Relaxed structures from a DFT study of O at the Σ3 (111)[1-10] symmetric tilt grain boundary in fcc Ir

They can include metastable forms and reference structures, such as a clean host or a free molecule. Learned potentials proposed many of the starting structures, and made any amorphous part.

A periodic cell (143 Ir and 1 O atoms), relaxed in r2SCAN with the first 12 atoms held:
144
Lattice="8.1564 -4.7091 0 8.1564 4.7091 0 0 0 26.646" pbc="T T T"
Ir 6.118 -3.532 0
Ir 8.836 -3.532 0
Ir 2.04 -1.177 0
Ir 4.758 -1.177 0
Ir 7.477 -1.177 0
Ir 10.196 -1.177 0
Ir 12.914 -1.177 0
Ir 3.399 1.177 0
Ir 6.117 1.177 0
Ir 8.836 1.177 0
Ir 11.555 1.177 0
Ir 7.477 3.532 0
Ir 7.476 -4.313 2.228
Ir 3.399 -1.958 2.228
Ir 6.118 -1.957 2.229
Ir 8.838 -1.957 2.226
Ir 11.555 -1.956 2.226
Ir 2.041 0.398 2.228
Ir 4.761 0.396 2.228
Ir 7.477 0.398 2.229
Ir 10.197 0.4 2.23
Ir 12.916 0.398 2.229
Ir 6.119 2.752 2.229
Ir 8.837 2.751 2.228
Ir 4.759 -2.739 4.436
Ir 7.481 -2.738 4.428
Ir 10.197 -2.741 4.437
Ir 0.679 -0.385 4.431
Ir 3.401 -0.384 4.431
Ir 6.123 -0.387 4.447
Ir 8.838 -0.383 4.432
Ir 11.555 -0.384 4.431
Ir 14.27 -0.387 4.446
Ir 4.757 1.971 4.428
Ir 7.478 1.97 4.436
Ir 10.197 1.978 4.448
Ir 6.125 -3.518 6.659
Ir 8.84 -3.522 6.658
Ir 2.042 -1.162 6.663
Ir 4.753 -1.166 6.659
Ir 7.475 -1.166 6.654
Ir 10.198 -1.173 6.655
Ir 12.922 -1.165 6.653
Ir 3.399 1.188 6.657
Ir 6.115 1.191 6.658
Ir 8.836 1.186 6.654
Ir 11.56 1.185 6.654
Ir 7.486 3.544 6.658
Ir 7.504 -4.297 8.893
Ir 8.838 -1.965 8.863
Ir 11.559 -1.964 8.862
Ir 3.392 -1.947 8.882
Ir 6.119 -1.942 8.884
Ir 2.042 0.433 8.912
Ir 4.737 0.412 8.893
Ir 7.466 0.413 8.865
Ir 10.198 0.392 8.873
Ir 12.931 0.412 8.865
Ir 6.121 2.767 8.885
Ir 8.847 2.763 8.882
Ir 8.721 -0.378 11.018
Ir 11.677 -0.379 11.019
Ir 7.492 -2.752 11.092
Ir 4.748 -2.724 11.087
Ir 6.109 -0.356 11.092
Ir 14.291 -0.356 11.094
Ir 0.698 -0.345 11.095
Ir 3.388 -0.347 11.094
Ir 4.749 1.958 11.092
Ir 7.493 1.985 11.087
Ir 10.199 1.981 11.089
O 10.198 -1.598 11.502
Ir 8.844 -3.547 13.327
Ir 2.044 -1.169 13.303
Ir 4.762 -1.184 13.316
Ir 7.486 -1.197 13.308
Ir 12.916 -1.197 13.309
Ir 3.401 1.162 13.324
Ir 6.122 1.165 13.328
Ir 8.849 1.169 13.313
Ir 11.553 1.169 13.313
Ir 14.28 1.165 13.327
Ir 7.483 3.525 13.316
Ir 10.202 -1.245 13.457
Ir 10.2 1.948 15.546
Ir 7.479 -2.761 15.551
Ir 10.2 -2.779 15.565
Ir 3.404 -0.408 15.559
Ir 6.124 -0.405 15.557
Ir 8.832 -0.399 15.559
Ir 11.566 -0.399 15.557
Ir 14.275 -0.406 15.557
Ir 4.765 1.949 15.553
Ir 7.484 1.952 15.552
Ir 12.915 1.952 15.552
Ir 8.839 4.301 15.557
Ir 6.121 -1.972 17.76
Ir 8.838 -1.971 17.766
Ir 11.56 -1.97 17.766
Ir 2.043 0.382 17.768
Ir 4.762 0.384 17.765
Ir 7.476 0.387 17.771
Ir 10.199 0.384 17.762
Ir 12.922 0.388 17.771
Ir 15.635 0.384 17.765
Ir 6.12 2.737 17.76
Ir 8.841 2.74 17.761
Ir 11.557 2.74 17.76
Ir 8.84 -3.539 19.986
Ir 4.762 -1.184 19.986
Ir 7.48 -1.183 19.985
Ir 10.199 -1.183 19.986
Ir 12.919 -1.183 19.986
Ir 3.402 1.17 19.986
Ir 6.119 1.173 19.99
Ir 8.84 1.171 19.985
Ir 11.559 1.171 19.985
Ir 14.28 1.172 19.99
Ir 7.481 3.525 19.986
Ir 10.199 3.522 19.992
Ir 7.479 -2.752 22.209
Ir 10.198 -2.751 22.208
Ir 3.4 -0.397 22.209
Ir 6.119 -0.397 22.209
Ir 8.839 -0.397 22.209
Ir 11.558 -0.397 22.209
Ir 14.277 -0.397 22.209
Ir 4.76 1.958 22.209
Ir 7.48 1.958 22.208
Ir 10.198 1.957 22.21
Ir 12.916 1.958 22.209
Ir 8.839 4.312 22.21
Ir 6.118 -1.964 24.417
Ir 8.837 -1.965 24.417
Ir 11.555 -1.965 24.417
Ir 2.04 0.39 24.417
Ir 4.758 0.39 24.417
Ir 7.477 0.39 24.417
Ir 10.196 0.39 24.417
Ir 12.915 0.391 24.418
Ir 15.634 0.39 24.418
Ir 6.118 2.745 24.417
Ir 8.836 2.744 24.418
Ir 11.556 2.744 24.418

A periodic cell (143 Ir and 1 O atoms), relaxed in r2SCAN with the first 12 atoms held:
144
Lattice="8.1564 -4.7091 0 8.1564 4.7091 0 0 0 26.646" pbc="T T T"
Ir 6.118 -3.532 0
Ir 8.836 -3.532 0
Ir 2.04 -1.177 0
Ir 4.758 -1.177 0
Ir 7.477 -1.177 0
Ir 10.196 -1.177 0
Ir 12.914 -1.177 0
Ir 3.399 1.177 0
Ir 6.117 1.177 0
Ir 8.836 1.177 0
Ir 11.555 1.177 0
Ir 7.477 3.532 0
Ir 6.12 -1.964 2.229
Ir 8.838 -1.963 2.229
Ir 11.557 -1.962 2.23
Ir 2.04 0.39 2.23
Ir 4.757 0.393 2.225
Ir 7.479 0.391 2.229
Ir 10.199 0.392 2.23
Ir 12.919 0.393 2.226
Ir 15.635 0.39 2.23
Ir 6.12 2.747 2.23
Ir 8.838 2.742 2.226
Ir 11.556 2.744 2.23
Ir 4.761 -2.748 4.438
Ir 7.476 -2.748 4.433
Ir 10.2 -2.749 4.434
Ir 3.405 -0.395 4.438
Ir 6.114 -0.391 4.43
Ir 8.837 -0.391 4.433
Ir 11.557 -0.391 4.433
Ir 14.268 -0.396 4.448
Ir 4.764 1.958 4.438
Ir 7.479 1.96 4.438
Ir 10.196 1.969 4.448
Ir 8.836 4.315 4.433
Ir 8.841 -3.544 6.647
Ir 10.209 -1.175 6.647
Ir 6.127 -3.534 6.667
Ir 4.766 -1.181 6.665
Ir 7.48 -1.179 6.66
Ir 12.923 -1.181 6.656
Ir 3.404 1.174 6.66
Ir 6.125 1.172 6.665
Ir 8.842 1.17 6.667
Ir 11.564 1.172 6.66
Ir 7.486 3.527 6.66
Ir 10.203 3.526 6.656
Ir 8.895 -1.996 8.76
Ir 3.407 -1.965 8.895
Ir 6.125 -1.96 8.892
Ir 11.581 -1.969 8.879
Ir 2.058 0.374 8.879
Ir 4.751 0.397 8.904
Ir 7.479 0.385 8.892
Ir 10.218 0.382 8.898
Ir 12.927 0.385 8.886
Ir 15.653 0.378 8.898
Ir 6.124 2.741 8.895
Ir 8.849 2.74 8.886
O 9.228 -2.189 10.703
Ir 4.754 -2.728 11.096
Ir 0.699 -0.392 11.103
Ir 3.372 -0.361 11.096
Ir 6.104 -0.385 11.103
Ir 11.565 -0.41 11.103
Ir 14.248 -0.389 11.097
Ir 4.717 1.97 11.096
Ir 7.458 1.956 11.096
Ir 10.18 1.983 11.097
Ir 7.422 -2.845 11.175
Ir 8.894 -0.296 11.175
Ir 8.843 -3.538 13.347
Ir 2.041 -1.158 13.312
Ir 4.756 -1.167 13.327
Ir 7.481 -1.179 13.338
Ir 10.204 -1.18 13.347
Ir 12.898 -1.188 13.312
Ir 3.368 1.195 13.288
Ir 6.108 1.174 13.327
Ir 8.831 1.191 13.341
Ir 11.545 1.183 13.325
Ir 14.259 1.175 13.341
Ir 7.467 3.538 13.325
Ir 10.191 -2.744 15.528
Ir 7.471 -2.746 15.563
Ir 0.678 -0.392 15.557
Ir 3.394 -0.387 15.55
Ir 6.112 -0.389 15.558
Ir 8.832 -0.388 15.563
Ir 11.554 -0.392 15.557
Ir 14.266 -0.39 15.556
Ir 4.751 1.963 15.55
Ir 7.47 1.969 15.556
Ir 10.19 1.968 15.556
Ir 12.905 1.965 15.556
Ir 7.472 -4.315 17.767
Ir 3.393 -1.956 17.763
Ir 6.112 -1.959 17.762
Ir 8.834 -1.961 17.764
Ir 11.55 -1.961 17.765
Ir 2.036 0.396 17.765
Ir 4.752 0.396 17.764
Ir 7.472 0.396 17.762
Ir 10.191 0.395 17.767
Ir 12.908 0.393 17.76
Ir 6.109 2.749 17.763
Ir 8.832 2.752 17.76
Ir 6.115 -3.53 19.986
Ir 8.833 -3.53 19.987
Ir 2.035 -1.176 19.987
Ir 4.755 -1.176 19.986
Ir 7.474 -1.176 19.985
Ir 10.192 -1.175 19.987
Ir 12.911 -1.175 19.987
Ir 3.395 1.179 19.987
Ir 6.115 1.179 19.986
Ir 8.833 1.179 19.986
Ir 11.553 1.18 19.985
Ir 7.473 3.532 19.985
Ir 4.756 -2.746 22.208
Ir 7.476 -2.746 22.209
Ir 10.193 -2.746 22.209
Ir 0.677 -0.391 22.209
Ir 3.396 -0.39 22.21
Ir 6.116 -0.392 22.206
Ir 8.835 -0.392 22.209
Ir 11.553 -0.39 22.209
Ir 14.271 -0.392 22.207
Ir 4.755 1.964 22.21
Ir 7.475 1.964 22.208
Ir 10.194 1.965 22.207
Ir 7.474 -4.315 24.418
Ir 3.396 -1.961 24.417
Ir 6.115 -1.961 24.417
Ir 8.835 -1.961 24.418
Ir 11.553 -1.961 24.418
Ir 2.037 0.394 24.418
Ir 4.756 0.394 24.416
Ir 7.475 0.394 24.417
Ir 10.193 0.394 24.417
Ir 12.912 0.394 24.416
Ir 6.116 2.749 24.417
Ir 8.834 2.748 24.416

A slab (144 Ir and 1 O atoms), relaxed in r2SCAN with the first 12 atoms held:
145
Lattice="8.1564 -4.7091 0 8.1564 4.7091 0 0 0 37.32" pbc="T T F"
Ir 6.118 -3.532 19.77
Ir 8.836 -3.532 19.77
Ir 2.04 -1.178 19.77
Ir 4.759 -1.178 19.77
Ir 7.477 -1.178 19.77
Ir 10.196 -1.178 19.77
Ir 12.915 -1.178 19.77
Ir 3.399 1.177 19.77
Ir 6.118 1.177 19.77
Ir 8.837 1.177 19.77
Ir 11.556 1.177 19.77
Ir 7.477 3.531 19.77
O 2.042 0.39 5.176
Ir 8.808 -3.516 6.437
Ir 3.429 1.195 6.435
Ir 10.195 3.496 6.435
Ir 4.805 -1.205 6.507
Ir 7.488 -1.177 6.506
Ir 12.903 -1.177 6.507
Ir 10.196 -1.126 6.508
Ir 6.112 1.165 6.506
Ir 8.83 1.187 6.507
Ir 11.563 1.188 6.506
Ir 14.279 1.167 6.506
Ir 7.432 3.505 6.508
Ir 7.488 -2.754 8.659
Ir 4.76 -2.747 8.681
Ir 10.195 -2.749 8.683
Ir 0.68 -0.391 8.683
Ir 3.397 -0.392 8.683
Ir 6.118 -0.395 8.681
Ir 8.838 -0.391 8.679
Ir 11.551 -0.39 8.68
Ir 14.274 -0.395 8.679
Ir 4.745 1.956 8.658
Ir 7.473 1.964 8.68
Ir 10.195 1.976 8.658
Ir 7.476 -4.313 10.873
Ir 6.108 -1.957 10.898
Ir 8.833 -1.963 10.873
Ir 11.56 -1.964 10.871
Ir 2.039 0.393 10.884
Ir 4.759 0.396 10.872
Ir 7.477 0.392 10.882
Ir 10.195 0.382 10.899
Ir 12.915 0.392 10.882
Ir 8.84 2.744 10.871
Ir 11.553 2.744 10.872
Ir 6.126 2.752 10.899
Ir 6.121 -3.535 13.11
Ir 8.837 -3.532 13.109
Ir 2.04 -1.178 13.108
Ir 4.758 -1.177 13.109
Ir 7.481 -1.179 13.11
Ir 10.196 -1.179 13.108
Ir 12.912 -1.179 13.11
Ir 3.399 1.177 13.108
Ir 6.115 1.175 13.11
Ir 8.836 1.18 13.11
Ir 11.556 1.18 13.11
Ir 7.479 3.532 13.108
Ir 4.758 -2.747 15.334
Ir 7.476 -2.747 15.332
Ir 10.195 -2.745 15.328
Ir 3.4 -0.393 15.329
Ir 6.117 -0.393 15.334
Ir 8.836 -0.392 15.334
Ir 11.554 -0.392 15.334
Ir 14.273 -0.393 15.334
Ir 4.758 1.962 15.332
Ir 7.476 1.962 15.334
Ir 10.195 1.961 15.332
Ir 8.835 4.316 15.328
Ir 7.478 -4.317 17.541
Ir 3.397 -1.961 17.541
Ir 6.117 -1.962 17.544
Ir 8.836 -1.964 17.541
Ir 11.554 -1.964 17.541
Ir 2.039 0.392 17.545
Ir 4.756 0.393 17.541
Ir 7.477 0.392 17.54
Ir 10.195 0.392 17.544
Ir 12.914 0.392 17.54
Ir 6.117 2.747 17.544
Ir 8.837 2.748 17.541
Ir 7.474 -4.315 22.001
Ir 3.396 -1.961 22.001
Ir 6.115 -1.961 22.002
Ir 8.833 -1.961 22.001
Ir 11.553 -1.961 22.001
Ir 2.037 0.394 22.001
Ir 4.756 0.394 22.001
Ir 7.474 0.394 22.001
Ir 10.193 0.393 22.001
Ir 12.912 0.394 22.001
Ir 6.115 2.748 22.002
Ir 8.834 2.748 22.001
Ir 4.756 -2.746 24.21
Ir 7.475 -2.746 24.21
Ir 10.193 -2.746 24.21
Ir 0.678 -0.391 24.21
Ir 3.396 -0.391 24.21
Ir 6.115 -0.391 24.21
Ir 8.834 -0.391 24.21
Ir 11.553 -0.391 24.21
Ir 14.272 -0.391 24.21
Ir 4.756 1.963 24.21
Ir 7.475 1.963 24.21
Ir 10.193 1.964 24.21
Ir 6.117 -3.532 26.441
Ir 8.835 -3.532 26.441
Ir 2.038 -1.177 26.441
Ir 4.757 -1.177 26.441
Ir 7.476 -1.177 26.441
Ir 10.195 -1.177 26.44
Ir 12.914 -1.177 26.441
Ir 3.398 1.178 26.441
Ir 6.117 1.177 26.441
Ir 8.835 1.177 26.441
Ir 11.554 1.177 26.441
Ir 7.476 3.532 26.44
Ir 7.475 -4.316 28.647
Ir 3.397 -1.961 28.647
Ir 6.115 -1.961 28.647
Ir 8.834 -1.961 28.647
Ir 11.553 -1.961 28.647
Ir 2.037 0.393 28.647
Ir 4.756 0.393 28.647
Ir 7.475 0.393 28.647
Ir 10.194 0.393 28.647
Ir 12.912 0.393 28.647
Ir 6.115 2.748 28.647
Ir 8.834 2.748 28.647
Ir 4.756 -2.746 30.818
Ir 7.475 -2.746 30.818
Ir 10.194 -2.746 30.818
Ir 0.678 -0.392 30.818
Ir 3.397 -0.392 30.818
Ir 6.116 -0.392 30.818
Ir 8.834 -0.392 30.818
Ir 11.553 -0.392 30.818
Ir 14.272 -0.392 30.818
Ir 4.756 1.963 30.818
Ir 7.475 1.963 30.818
Ir 10.194 1.963 30.818

A slab (144 Ir and 1 O atoms), relaxed in r2SCAN with the first 12 atoms held:
145
Lattice="8.1564 -4.7091 0 8.1564 4.7091 0 0 0 37.32" pbc="T T F"
Ir 6.118 -3.532 19.77
Ir 8.836 -3.532 19.77
Ir 2.04 -1.178 19.77
Ir 4.759 -1.178 19.77
Ir 7.477 -1.178 19.77
Ir 10.196 -1.178 19.77
Ir 12.915 -1.178 19.77
Ir 3.399 1.177 19.77
Ir 6.118 1.177 19.77
Ir 8.837 1.177 19.77
Ir 11.556 1.177 19.77
Ir 7.477 3.531 19.77
O 10.191 -2.745 5.2
Ir 8.796 -3.556 6.433
Ir 10.196 -1.131 6.434
Ir 3.436 1.155 6.435
Ir 6.117 -3.522 6.503
Ir 4.75 -1.181 6.504
Ir 7.443 -1.158 6.511
Ir 12.948 -1.158 6.51
Ir 6.116 1.186 6.504
Ir 8.827 1.172 6.503
Ir 11.562 1.172 6.504
Ir 7.485 3.528 6.504
Ir 10.195 3.493 6.51
Ir 4.757 -2.747 8.674
Ir 7.486 -2.745 8.664
Ir 10.195 -2.747 8.721
Ir 0.683 -0.383 8.666
Ir 3.391 -0.383 8.664
Ir 6.113 -0.39 8.689
Ir 8.839 -0.402 8.664
Ir 11.548 -0.4 8.666
Ir 14.274 -0.39 8.687
Ir 4.746 1.964 8.664
Ir 7.476 1.963 8.674
Ir 10.194 1.96 8.687
Ir 7.477 -4.317 10.876
Ir 3.402 -1.964 10.881
Ir 6.114 -1.964 10.881
Ir 8.83 -1.959 10.882
Ir 11.561 -1.958 10.881
Ir 2.039 0.385 10.881
Ir 4.757 0.393 10.877
Ir 7.476 0.396 10.881
Ir 10.195 0.392 10.876
Ir 12.914 0.396 10.882
Ir 6.12 2.745 10.881
Ir 8.833 2.745 10.882
Ir 8.837 -3.532 13.109
Ir 2.039 -1.175 13.109
Ir 4.759 -1.177 13.108
Ir 7.479 -1.179 13.11
Ir 10.196 -1.179 13.109
Ir 12.912 -1.179 13.109
Ir 3.398 1.178 13.109
Ir 6.117 1.176 13.108
Ir 8.837 1.178 13.108
Ir 11.554 1.177 13.108
Ir 14.274 1.176 13.108
Ir 7.476 3.532 13.108
Ir 4.757 -2.747 15.331
Ir 7.475 -2.747 15.33
Ir 10.195 -2.747 15.336
Ir 0.678 -0.392 15.331
Ir 3.398 -0.393 15.33
Ir 6.116 -0.392 15.334
Ir 8.835 -0.391 15.33
Ir 11.554 -0.392 15.331
Ir 14.273 -0.392 15.334
Ir 4.758 1.962 15.33
Ir 7.476 1.963 15.331
Ir 10.195 1.962 15.334
Ir 7.477 -4.316 17.542
Ir 3.398 -1.962 17.541
Ir 6.117 -1.962 17.541
Ir 8.835 -1.962 17.543
Ir 11.555 -1.962 17.542
Ir 2.039 0.392 17.542
Ir 4.756 0.393 17.542
Ir 7.477 0.393 17.541
Ir 10.195 0.391 17.542
Ir 12.914 0.393 17.541
Ir 6.117 2.747 17.541
Ir 8.835 2.747 17.541
Ir 7.475 -4.316 22.001
Ir 3.397 -1.961 22.001
Ir 6.115 -1.961 22.002
Ir 8.834 -1.961 22.002
Ir 11.553 -1.961 22.001
Ir 2.037 0.394 22.001
Ir 4.756 0.393 22.001
Ir 7.475 0.393 22.001
Ir 10.194 0.393 22.001
Ir 12.913 0.393 22.001
Ir 6.116 2.748 22.002
Ir 8.835 2.748 22.001
Ir 4.757 -2.746 24.211
Ir 7.476 -2.746 24.211
Ir 10.194 -2.746 24.211
Ir 0.679 -0.392 24.211
Ir 3.397 -0.392 24.21
Ir 6.116 -0.392 24.211
Ir 8.835 -0.392 24.21
Ir 11.554 -0.392 24.211
Ir 14.273 -0.392 24.211
Ir 4.757 1.963 24.21
Ir 7.476 1.963 24.211
Ir 10.194 1.963 24.211
Ir 6.118 -3.532 26.442
Ir 8.837 -3.532 26.442
Ir 2.04 -1.177 26.442
Ir 4.759 -1.177 26.442
Ir 7.478 -1.177 26.442
Ir 10.196 -1.177 26.442
Ir 12.915 -1.178 26.442
Ir 3.399 1.177 26.442
Ir 6.118 1.177 26.442
Ir 8.837 1.177 26.442
Ir 11.556 1.177 26.442
Ir 7.477 3.532 26.442
Ir 7.476 -4.316 28.648
Ir 3.398 -1.962 28.648
Ir 6.117 -1.962 28.648
Ir 8.836 -1.962 28.648
Ir 11.555 -1.962 28.648
Ir 2.039 0.393 28.648
Ir 4.758 0.393 28.648
Ir 7.476 0.393 28.648
Ir 10.195 0.393 28.648
Ir 12.914 0.393 28.648
Ir 6.117 2.748 28.648
Ir 8.836 2.748 28.648
Ir 4.758 -2.747 30.82
Ir 7.477 -2.747 30.819
Ir 10.195 -2.747 30.819
Ir 0.68 -0.392 30.819
Ir 3.398 -0.392 30.819
Ir 6.117 -0.392 30.819
Ir 8.836 -0.392 30.819
Ir 11.555 -0.392 30.819
Ir 14.274 -0.392 30.819
Ir 4.758 1.963 30.819
Ir 7.477 1.962 30.82
Ir 10.195 1.963 30.819

A slab (144 Ir and 1 O atoms), relaxed in r2SCAN with the first 12 atoms held:
145
Lattice="8.1564 -4.7091 0 8.1564 4.7091 0 0 0 37.32" pbc="T T F"
Ir 6.118 -3.532 19.77
Ir 8.836 -3.532 19.77
Ir 2.04 -1.178 19.77
Ir 4.759 -1.178 19.77
Ir 7.477 -1.178 19.77
Ir 10.196 -1.178 19.77
Ir 12.915 -1.178 19.77
Ir 3.399 1.177 19.77
Ir 6.118 1.177 19.77
Ir 8.837 1.177 19.77
Ir 11.556 1.177 19.77
Ir 7.477 3.531 19.77
Ir 6.117 -3.53 6.502
Ir 8.836 -3.53 6.502
Ir 2.039 -1.175 6.502
Ir 4.757 -1.175 6.502
Ir 7.476 -1.175 6.502
Ir 10.195 -1.175 6.502
Ir 12.914 -1.176 6.502
Ir 3.398 1.179 6.502
Ir 6.117 1.179 6.502
Ir 8.835 1.179 6.502
Ir 11.554 1.179 6.502
Ir 7.476 3.534 6.502
Ir 4.757 -2.745 8.672
Ir 7.476 -2.745 8.672
Ir 10.195 -2.745 8.672
Ir 0.679 -0.391 8.672
Ir 3.398 -0.391 8.672
Ir 6.117 -0.391 8.672
Ir 8.835 -0.39 8.672
Ir 11.554 -0.39 8.672
Ir 14.273 -0.391 8.672
Ir 4.757 1.964 8.672
Ir 7.476 1.964 8.672
Ir 10.195 1.964 8.672
Ir 7.477 -4.315 10.88
Ir 3.398 -1.961 10.879
Ir 6.117 -1.961 10.88
Ir 8.836 -1.961 10.879
Ir 11.555 -1.961 10.879
Ir 2.039 0.394 10.879
Ir 4.758 0.394 10.879
Ir 7.476 0.394 10.88
Ir 10.195 0.394 10.88
Ir 12.914 0.394 10.88
Ir 6.117 2.748 10.879
Ir 8.836 2.748 10.88
Ir 6.118 -3.531 13.108
Ir 8.837 -3.531 13.108
Ir 2.039 -1.177 13.108
Ir 4.758 -1.177 13.108
Ir 7.477 -1.177 13.108
Ir 10.196 -1.176 13.108
Ir 12.915 -1.176 13.108
Ir 3.399 1.178 13.107
Ir 6.118 1.178 13.108
Ir 8.837 1.178 13.108
Ir 11.556 1.178 13.108
Ir 7.477 3.533 13.108
Ir 4.757 -2.746 15.331
Ir 7.476 -2.746 15.331
Ir 10.195 -2.746 15.331
Ir 0.68 -0.391 15.332
Ir 3.398 -0.391 15.331
Ir 6.116 -0.391 15.332
Ir 8.835 -0.392 15.331
Ir 11.555 -0.392 15.332
Ir 14.273 -0.392 15.331
Ir 4.757 1.963 15.331
Ir 7.476 1.963 15.331
Ir 10.195 1.963 15.331
Ir 7.477 -4.316 17.541
Ir 3.398 -1.961 17.542
Ir 6.117 -1.962 17.541
Ir 8.836 -1.962 17.542
Ir 11.555 -1.962 17.541
Ir 2.039 0.393 17.541
Ir 4.758 0.393 17.542
Ir 7.476 0.393 17.541
Ir 10.195 0.393 17.541
Ir 12.914 0.393 17.541
Ir 6.117 2.747 17.542
Ir 8.836 2.747 17.541
Ir 3.396 -1.962 22.001
Ir 6.115 -1.962 22
Ir 8.833 -1.961 22.001
Ir 11.552 -1.959 22.005
Ir 2.035 0.392 22.005
Ir 4.757 0.392 22.004
Ir 7.474 0.393 22
Ir 10.193 0.394 22
Ir 12.912 0.394 22
Ir 15.63 0.393 22
Ir 6.115 2.748 22.001
Ir 8.833 2.748 21.999
Ir 4.755 -2.744 24.21
Ir 7.477 -2.749 24.21
Ir 10.193 -2.747 24.211
Ir 0.678 -0.392 24.212
Ir 3.396 -0.392 24.212
Ir 6.114 -0.392 24.211
Ir 8.837 -0.393 24.21
Ir 11.552 -0.393 24.211
Ir 14.268 -0.394 24.21
Ir 4.755 1.962 24.212
Ir 7.471 1.961 24.21
Ir 10.192 1.966 24.21
Ir 8.834 -3.53 26.45
Ir 7.466 -1.173 26.425
Ir 10.191 -1.179 26.45
Ir 3.396 1.177 26.439
Ir 8.834 1.176 26.441
Ir 11.553 1.166 26.424
Ir 14.272 1.177 26.441
Ir 7.484 3.537 26.424
Ir 4.754 -1.181 26.45
Ir 12.917 -1.18 26.451
Ir 6.117 1.179 26.45
Ir 10.198 3.528 26.451
Ir 6.117 -1.962 28.642
Ir 11.552 -1.965 28.64
Ir 2.038 0.393 28.64
Ir 4.754 0.393 28.64
Ir 7.474 0.39 28.642
Ir 10.195 0.393 28.643
Ir 12.909 0.394 28.642
Ir 15.631 0.389 28.643
Ir 8.83 2.748 28.642
Ir 8.845 -1.97 28.664
Ir 3.395 -1.949 28.665
Ir 6.102 2.74 28.665
Ir 7.479 -2.758 30.817
Ir 4.763 -2.737 30.817
Ir 6.161 -0.42 30.816
Ir 8.845 -0.392 30.816
Ir 14.26 -0.392 30.816
Ir 11.553 -0.342 30.815
Ir 7.469 1.949 30.817
Ir 10.186 1.971 30.816
Ir 8.789 4.29 30.815
Ir 10.163 -2.731 30.886
Ir 3.396 -0.43 30.887
Ir 4.787 1.98 30.888
O 3.399 1.175 32.145

A slab (143 Ir and 1 O atoms), relaxed in r2SCAN with the first 12 atoms held:
144
Lattice="8.1564 -4.7091 0 8.1564 4.7091 0 0 0 37.32" pbc="T T F"
Ir 6.118 -3.532 19.77
Ir 8.836 -3.532 19.77
Ir 2.04 -1.178 19.77
Ir 4.759 -1.178 19.77
Ir 7.477 -1.178 19.77
Ir 10.196 -1.178 19.77
Ir 12.915 -1.178 19.77
Ir 3.399 1.177 19.77
Ir 6.118 1.177 19.77
Ir 8.837 1.177 19.77
Ir 11.556 1.177 19.77
Ir 7.477 3.531 19.77
Ir 6.119 -3.528 6.502
Ir 8.832 -3.533 6.501
Ir 4.738 -1.191 6.512
Ir 7.477 -1.181 6.501
Ir 10.198 -1.153 6.512
Ir 12.911 -1.18 6.502
Ir 3.402 1.179 6.501
Ir 6.116 1.182 6.501
Ir 7.501 3.518 6.511
Ir 8.879 1.203 6.581
Ir 11.513 1.202 6.579
Ir 10.195 3.482 6.581
Ir 3.398 -0.399 8.646
Ir 8.841 -0.388 8.646
Ir 11.549 -0.388 8.649
Ir 7.483 1.966 8.65
Ir 12.908 1.965 8.649
Ir 8.836 4.31 8.65
Ir 10.193 -2.755 8.669
Ir 7.476 -2.747 8.677
Ir 6.123 -0.386 8.669
Ir 14.267 -0.388 8.667
Ir 4.758 1.963 8.677
O 10.194 1.963 9.895
Ir 7.472 -4.297 10.881
Ir 6.138 -1.968 10.881
Ir 8.821 -1.975 10.881
Ir 11.571 -1.976 10.881
Ir 3.531 -1.886 10.866
Ir 10.195 0.24 10.866
Ir 2.039 0.386 10.861
Ir 4.762 0.412 10.881
Ir 7.482 0.395 10.861
Ir 12.91 0.395 10.864
Ir 6.098 2.741 10.881
Ir 8.704 2.824 10.869
Ir 8.839 -3.537 13.112
Ir 4.759 -1.177 13.108
Ir 7.48 -1.173 13.113
Ir 10.196 -1.178 13.108
Ir 12.912 -1.173 13.113
Ir 3.397 1.172 13.113
Ir 6.123 1.177 13.112
Ir 8.841 1.179 13.105
Ir 11.551 1.179 13.104
Ir 14.269 1.177 13.112
Ir 7.476 3.532 13.108
Ir 10.196 3.526 13.105
Ir 10.195 -2.752 15.339
Ir 4.759 -2.745 15.33
Ir 7.476 -2.746 15.332
Ir 0.677 -0.391 15.33
Ir 3.401 -0.391 15.33
Ir 6.121 -0.39 15.339
Ir 8.836 -0.395 15.33
Ir 11.554 -0.394 15.33
Ir 14.269 -0.39 15.34
Ir 4.757 1.963 15.332
Ir 7.474 1.964 15.33
Ir 10.195 1.963 15.327
Ir 7.479 -4.318 17.54
Ir 3.398 -1.963 17.542
Ir 6.115 -1.963 17.54
Ir 8.836 -1.96 17.54
Ir 11.555 -1.96 17.54
Ir 2.039 0.388 17.546
Ir 4.756 0.392 17.54
Ir 7.48 0.395 17.546
Ir 10.195 0.393 17.542
Ir 12.91 0.395 17.546
Ir 6.119 2.746 17.539
Ir 8.836 2.747 17.541
Ir 7.474 -4.315 22.001
Ir 3.396 -1.961 22.002
Ir 6.115 -1.961 22.002
Ir 8.834 -1.961 22.001
Ir 11.553 -1.961 22.001
Ir 2.037 0.394 22.002
Ir 4.756 0.394 22.001
Ir 7.474 0.394 22.002
Ir 10.193 0.394 22.001
Ir 12.912 0.393 22.003
Ir 6.115 2.748 22.001
Ir 8.834 2.748 22.001
Ir 4.756 -2.746 24.211
Ir 7.475 -2.746 24.211
Ir 10.193 -2.746 24.211
Ir 0.678 -0.391 24.211
Ir 3.396 -0.391 24.211
Ir 6.115 -0.391 24.211
Ir 8.834 -0.391 24.211
Ir 11.553 -0.391 24.211
Ir 14.272 -0.391 24.211
Ir 4.756 1.963 24.211
Ir 7.475 1.963 24.211
Ir 10.194 1.963 24.211
Ir 6.117 -3.532 26.442
Ir 8.836 -3.532 26.442
Ir 2.038 -1.177 26.442
Ir 4.757 -1.177 26.442
Ir 7.476 -1.177 26.442
Ir 10.195 -1.177 26.442
Ir 12.914 -1.177 26.442
Ir 3.398 1.178 26.442
Ir 6.117 1.178 26.442
Ir 8.836 1.178 26.442
Ir 11.554 1.178 26.442
Ir 7.476 3.532 26.442
Ir 7.475 -4.316 28.649
Ir 3.397 -1.961 28.649
Ir 6.115 -1.961 28.649
Ir 8.834 -1.961 28.649
Ir 11.553 -1.961 28.649
Ir 2.037 0.393 28.649
Ir 4.756 0.393 28.649
Ir 7.475 0.393 28.649
Ir 10.194 0.393 28.649
Ir 12.912 0.393 28.649
Ir 6.115 2.748 28.649
Ir 8.834 2.748 28.649
Ir 4.756 -2.746 30.82
Ir 7.475 -2.746 30.82
Ir 10.194 -2.746 30.82
Ir 0.678 -0.391 30.82
Ir 3.397 -0.392 30.82
Ir 6.115 -0.391 30.82
Ir 8.834 -0.392 30.82
Ir 11.553 -0.392 30.82
Ir 14.272 -0.392 30.82
Ir 4.756 1.963 30.82
Ir 7.475 1.963 30.82
Ir 10.194 1.963 30.82
